Relaxed surfaces of Ba3ZrRu2O9 (P63/mmc)

Miller indices refer to the conventional cell with roughly a = 5.8 Å, c = 14.3 Å. A slab's termination, or an adsorbate's site, needn't be the most stable one. Unless it was free, the lattice is the bulk crystal's, which may come from another functional.

A (10-10) slab (12 Ba, 36 O, 8 Ru and 4 Zr atoms, net moment 5.1 μB), relaxed in RPBE with the first 30 atoms held:
60
Lattice="5.9003 0 0 0 14.535 0 0 0 26.8085" pbc="T T F"
O 1.446 8.473 11.26
O 4.454 8.473 11.26
O 1.446 13.329 11.26
O 4.454 13.329 11.26
O 2.95 1.206 12.129
Ba 0 1.308 12.095
Ba 0 5.96 12.095
O 2.95 6.062 12.129
Ru 0 9.645 12.095
Ru 0 12.158 12.095
O 1.366 10.901 12.884
O 4.534 10.901 12.884
O 1.584 3.634 13.01
O 4.316 3.634 13.01
Ru 2.95 2.377 13.799
Ru 2.95 4.89 13.799
O 0 8.473 13.765
Ba 2.95 8.575 13.799
Ba 2.95 13.227 13.799
O 0 13.329 13.765
O 1.504 1.206 14.634
O 4.396 1.206 14.634
O 1.504 6.062 14.634
O 4.396 6.062 14.634
O 2.95 3.634 15.376
Zr 0 0 15.502
Ba 0 3.634 15.502
Zr 0 7.267 15.502
Ba 0 10.901 15.502
O 2.95 10.901 15.628
O 1.296 3.634 8.011
O 4.605 3.634 8.011
Ru 0 2.393 8.831
Ru 0 4.875 8.831
O 1.441 1.202 9.583
O 4.459 1.202 9.583
O 1.441 6.066 9.583
O 4.459 6.066 9.583
Ba 2.95 3.634 10.064
O 0 3.634 10.336
Zr 2.95 0.119 10.5
Zr 2.95 7.148 10.5
O 0 10.901 10.547
Ba 2.95 10.901 10.656
O 1.48 8.523 16.353
O 4.421 8.523 16.353
O 1.48 13.279 16.353
O 4.421 13.279 16.353
Ba 2.95 1.04 17.066
Ba 2.95 6.227 17.066
O 0 1.146 17.232
O 0 6.121 17.232
Ru 2.95 9.655 17.268
Ru 2.95 12.147 17.268
O 1.54 10.901 18.098
O 4.36 10.901 18.098
O 2.95 8.351 18.679
Ba 0 8.684 18.65
Ba 0 13.119 18.65
O 2.95 13.452 18.679

A (10-10) slab (12 Ba, 36 O, 8 Ru and 4 Zr atoms, net moment 5 μB), relaxed in RPBE with the first 28 atoms held:
60
Lattice="5.9003 0 0 0 14.535 0 0 0 26.8085" pbc="T T F"
O 1.296 3.634 6.761
O 4.605 3.634 6.761
Ru 0 2.393 7.581
Ru 0 4.875 7.581
O 1.441 1.202 8.333
O 4.459 1.202 8.333
O 1.441 6.066 8.333
O 4.459 6.066 8.333
Ba 2.95 3.634 8.814
O 0 3.634 9.086
Zr 2.95 0.119 9.25
Zr 2.95 7.148 9.25
O 0 10.901 9.297
Ba 2.95 10.901 9.406
O 1.446 8.473 10.01
O 4.454 8.473 10.01
O 1.446 13.329 10.01
O 4.454 13.329 10.01
Ba 0 1.308 10.845
Ba 0 5.96 10.845
Ru 0 9.645 10.845
Ru 0 12.158 10.845
O 2.95 1.206 10.879
O 2.95 6.062 10.879
O 1.366 10.901 11.634
O 4.534 10.901 11.634
O 1.584 3.634 11.76
O 4.316 3.634 11.76
O 0 8.47 12.502
O 0 13.333 12.502
Ru 2.95 2.395 12.585
Ru 2.95 4.873 12.585
Ba 2.95 8.595 12.587
Ba 2.95 13.208 12.587
O 1.52 1.196 13.428
O 4.38 1.196 13.428
O 1.52 6.071 13.428
O 4.38 6.071 13.428
Ba 0 3.634 14.127
O 2.95 3.634 14.239
Ba 0 10.901 14.168
Zr 0 0.029 14.28
Zr 0 7.238 14.28
O 2.95 10.901 14.458
O 1.481 8.535 15.118
O 4.42 8.535 15.118
O 1.481 13.267 15.118
O 4.42 13.267 15.118
Ba 2.95 1.066 15.844
Ba 2.95 6.201 15.844
O 0 1.114 16.018
O 0 6.154 16.018
Ru 2.95 9.651 16.065
Ru 2.95 12.152 16.065
O 1.556 10.901 16.905
O 4.344 10.901 16.905
Ba 0 8.686 17.409
Ba 0 13.117 17.409
O 2.95 8.338 17.457
O 2.95 13.465 17.457

A (10-10) slab (12 Ba, 36 O, 8 Ru and 4 Zr atoms, net moment 5.4 μB), relaxed in RPBE with the first 32 atoms held:
60
Lattice="5.9003 0 0 0 14.535 0 0 0 26.8085" pbc="T T F"
O 2.95 8.351 6.879
Ba 0 8.684 6.909
Ba 0 13.119 6.909
O 2.95 13.452 6.879
O 1.54 10.901 7.46
O 4.36 10.901 7.46
O 0 1.146 8.326
O 0 6.121 8.326
Ru 2.95 9.655 8.29
Ru 2.95 12.147 8.29
Ba 2.95 1.04 8.492
Ba 2.95 6.227 8.492
O 1.48 8.523 9.205
O 4.421 8.523 9.205
O 1.48 13.279 9.205
O 4.421 13.279 9.205
O 2.95 10.901 9.931
Zr 0 0 10.057
Ba 0 3.634 10.057
Zr 0 7.267 10.057
Ba 0 10.901 10.057
O 2.95 3.634 10.182
O 1.504 1.206 10.925
O 4.396 1.206 10.925
O 1.504 6.062 10.925
O 4.396 6.062 10.925
Ru 2.95 2.377 11.76
Ru 2.95 4.89 11.76
O 0 8.473 11.793
Ba 2.95 8.575 11.76
Ba 2.95 13.227 11.76
O 0 13.329 11.793
O 1.569 3.634 12.518
O 4.332 3.634 12.518
O 1.375 10.901 12.746
O 4.526 10.901 12.746
Ba 0 1.237 13.447
O 2.95 1.178 13.407
Ba 0 6.03 13.447
O 2.95 6.089 13.407
Ru 0 9.636 13.551
Ru 0 12.166 13.551
O 1.509 8.513 14.335
O 4.391 8.513 14.335
O 1.509 13.289 14.335
O 4.391 13.289 14.335
Ba 2.95 10.901 14.957
Zr 2.95 0.124 15.069
Zr 2.95 7.144 15.069
O 0 10.901 15.087
O 0 3.634 15.207
Ba 2.95 3.634 15.481
O 1.436 1.206 15.963
O 4.465 1.206 15.963
O 1.436 6.061 15.963
O 4.465 6.061 15.963
Ru 0 2.397 16.717
Ru 0 4.871 16.717
O 1.294 3.634 17.543
O 4.606 3.634 17.543

A (10-10) slab with CH3 added as an adsorbate (24 Ba, 1 C, 3 H, 72 O, 16 Ru and 8 Zr atoms, net moment 9.8 μB), relaxed in RPBE with the first 64 atoms held:
124
Lattice="11.8007 0 0 0 14.535 0 0 0 26.8085" pbc="T T F"
O 2.95 8.351 6.879
O 8.851 8.351 6.879
Ba 0 8.684 6.909
Ba 5.9 8.684 6.909
Ba 0 13.119 6.909
Ba 5.9 13.119 6.909
O 2.95 13.452 6.879
O 8.851 13.452 6.879
O 1.54 10.901 7.46
O 4.36 10.901 7.46
O 7.44 10.901 7.46
O 10.261 10.901 7.46
O 0 1.146 8.326
O 5.9 1.146 8.326
O 0 6.121 8.326
O 5.9 6.121 8.326
Ru 2.95 9.655 8.29
Ru 8.851 9.655 8.29
Ru 2.95 12.147 8.29
Ru 8.851 12.147 8.29
Ba 2.95 1.04 8.492
Ba 8.851 1.04 8.492
Ba 2.95 6.227 8.492
Ba 8.851 6.227 8.492
O 1.48 8.523 9.205
O 4.421 8.523 9.205
O 7.38 8.523 9.205
O 10.321 8.523 9.205
O 1.48 13.279 9.205
O 4.421 13.279 9.205
O 7.38 13.279 9.205
O 10.321 13.279 9.205
O 2.95 10.901 9.931
O 8.851 10.901 9.931
Zr 0 0 10.057
Zr 5.9 0 10.057
Ba 0 3.634 10.057
Ba 5.9 3.634 10.057
Zr 0 7.267 10.057
Zr 5.9 7.267 10.057
Ba 0 10.901 10.057
Ba 5.9 10.901 10.057
O 2.95 3.634 10.182
O 8.851 3.634 10.182
O 1.504 1.206 10.925
O 4.396 1.206 10.925
O 7.404 1.206 10.925
O 10.297 1.206 10.925
O 1.504 6.062 10.925
O 4.396 6.062 10.925
O 7.404 6.062 10.925
O 10.297 6.062 10.925
Ru 2.95 2.377 11.76
Ru 8.851 2.377 11.76
Ru 2.95 4.89 11.76
Ru 8.851 4.89 11.76
O 0 8.473 11.793
O 5.9 8.473 11.793
Ba 2.95 8.575 11.76
Ba 8.851 8.575 11.76
Ba 2.95 13.227 11.76
Ba 8.851 13.227 11.76
O 0 13.329 11.793
O 5.9 13.329 11.793
O 1.569 3.633 12.519
O 4.336 3.631 12.502
O 7.465 3.631 12.501
O 10.232 3.633 12.518
O 1.376 10.9 12.746
O 4.526 10.903 12.741
O 7.275 10.903 12.741
O 10.424 10.899 12.745
O 2.957 1.187 13.416
O 8.843 1.186 13.416
Ba 5.9 5.998 13.45
O 2.952 6.081 13.415
O 8.849 6.081 13.415
Ba -0.001 1.219 13.452
Ba 5.901 1.296 13.465
Ba -0.001 6.051 13.454
Ru 5.901 9.638 13.547
Ru 0 12.164 13.55
Ru 5.9 12.166 13.546
Ru -0.001 9.635 13.551
O 1.507 8.513 14.33
O 4.387 8.519 14.338
O 7.414 8.519 14.338
O 10.293 8.513 14.329
O 1.51 13.287 14.33
O 4.391 13.285 14.332
O 7.408 13.285 14.333
O 10.29 13.287 14.329
Ba 2.954 10.897 14.959
Ba 8.847 10.898 14.959
Zr 2.954 0.119 15.072
Zr 8.846 0.12 15.073
O 5.902 3.789 15.084
Zr 2.959 7.143 15.076
Zr 8.841 7.142 15.076
O -0.001 10.9 15.087
O 5.9 10.901 15.083
O -0.001 3.633 15.211
Ba 2.995 3.628 15.433
Ba 8.804 3.628 15.436
O 1.437 1.188 15.964
O 4.466 1.202 15.974
O 7.336 1.203 15.977
O 10.364 1.188 15.965
O 1.437 6.077 15.966
O 4.462 6.057 15.983
O 7.339 6.055 15.982
O 10.364 6.077 15.967
Ru 0 2.391 16.691
Ru 5.899 4.834 16.687
Ru 0 4.875 16.691
Ru 5.899 2.313 16.838
O 1.329 3.632 17.464
O 4.621 3.633 17.536
O 7.175 3.634 17.539
O 10.471 3.632 17.464
H 5.926 0.168 18.343
C 5.894 1.232 18.618
H 4.974 1.465 19.168
H 6.779 1.512 19.203

A (10-10) slab with CH3 added as an adsorbate (24 Ba, 1 C, 3 H, 72 O, 16 Ru and 8 Zr atoms, net moment 11.2 μB), relaxed in RPBE with the first 64 atoms held:
124
Lattice="11.8007 0 0 0 14.535 0 0 0 26.8085" pbc="T T F"
O 2.95 8.351 6.879
O 8.851 8.351 6.879
Ba 0 8.684 6.909
Ba 5.9 8.684 6.909
Ba 0 13.119 6.909
Ba 5.9 13.119 6.909
O 2.95 13.452 6.879
O 8.851 13.452 6.879
O 1.54 10.901 7.46
O 4.36 10.901 7.46
O 7.44 10.901 7.46
O 10.261 10.901 7.46
O 0 1.146 8.326
O 5.9 1.146 8.326
O 0 6.121 8.326
O 5.9 6.121 8.326
Ru 2.95 9.655 8.29
Ru 8.851 9.655 8.29
Ru 2.95 12.147 8.29
Ru 8.851 12.147 8.29
Ba 2.95 1.04 8.492
Ba 8.851 1.04 8.492
Ba 2.95 6.227 8.492
Ba 8.851 6.227 8.492
O 1.48 8.523 9.205
O 4.421 8.523 9.205
O 7.38 8.523 9.205
O 10.321 8.523 9.205
O 1.48 13.279 9.205
O 4.421 13.279 9.205
O 7.38 13.279 9.205
O 10.321 13.279 9.205
O 2.95 10.901 9.931
O 8.851 10.901 9.931
Zr 0 0 10.057
Zr 5.9 0 10.057
Ba 0 3.634 10.057
Ba 5.9 3.634 10.057
Zr 0 7.267 10.057
Zr 5.9 7.267 10.057
Ba 0 10.901 10.057
Ba 5.9 10.901 10.057
O 2.95 3.634 10.182
O 8.851 3.634 10.182
O 1.504 1.206 10.925
O 4.396 1.206 10.925
O 7.404 1.206 10.925
O 10.297 1.206 10.925
O 1.504 6.062 10.925
O 4.396 6.062 10.925
O 7.404 6.062 10.925
O 10.297 6.062 10.925
Ru 2.95 2.377 11.76
Ru 8.851 2.377 11.76
Ru 2.95 4.89 11.76
Ru 8.851 4.89 11.76
O 0 8.473 11.793
O 5.9 8.473 11.793
Ba 2.95 8.575 11.76
Ba 8.851 8.575 11.76
Ba 2.95 13.227 11.76
Ba 8.851 13.227 11.76
O 0 13.329 11.793
O 5.9 13.329 11.793
O 1.569 3.634 12.529
O 4.334 3.634 12.523
O 7.47 3.634 12.526
O 10.235 3.634 12.511
O 1.366 10.901 12.745
O 4.525 10.901 12.744
O 10.42 10.901 12.743
O 7.275 10.901 12.752
O 2.964 1.19 13.424
O 8.859 1.171 13.399
Ba 11.787 1.236 13.44
Ba 11.787 6.032 13.44
O 2.964 6.078 13.424
O 8.859 6.096 13.399
Ba 5.902 1.244 13.451
Ba 5.902 6.024 13.451
Ru 11.793 9.638 13.549
Ru 11.793 12.165 13.549
Ru 5.897 9.632 13.553
Ru 5.897 12.17 13.553
O 1.506 8.515 14.336
O 4.387 8.514 14.335
O 7.399 8.507 14.347
O 10.281 8.51 14.34
O 1.506 13.287 14.336
O 4.387 13.289 14.335
O 7.399 13.296 14.347
O 10.281 13.293 14.34
Ba 2.952 10.901 14.947
Ba 8.846 10.901 14.954
Zr 2.935 0.109 15.071
Zr 8.846 0.127 15.066
Zr 8.846 7.14 15.066
Zr 2.935 7.158 15.071
O 5.894 10.901 15.089
O 11.791 10.901 15.086
O 0.003 3.634 15.195
Ba 2.899 3.634 15.34
O 5.853 3.634 15.252
Ba 8.835 3.634 15.504
O 7.328 1.238 15.933
O 7.328 6.029 15.933
O 1.428 1.208 15.95
O 4.451 1.154 16.028
O 10.356 1.21 15.97
O 1.428 6.06 15.95
O 4.451 6.113 16.028
O 10.356 6.058 15.97
Ru 5.873 2.353 16.718
Ru 11.797 2.398 16.714
Ru 5.873 4.915 16.718
Ru 11.797 4.869 16.714
O 1.304 3.634 17.523
O 7.159 3.634 17.522
O 4.427 3.634 17.597
O 10.521 3.634 17.572
C 4.236 3.634 19.019
H 3.656 2.742 19.301
H 3.656 4.525 19.301
H 5.2 3.634 19.552
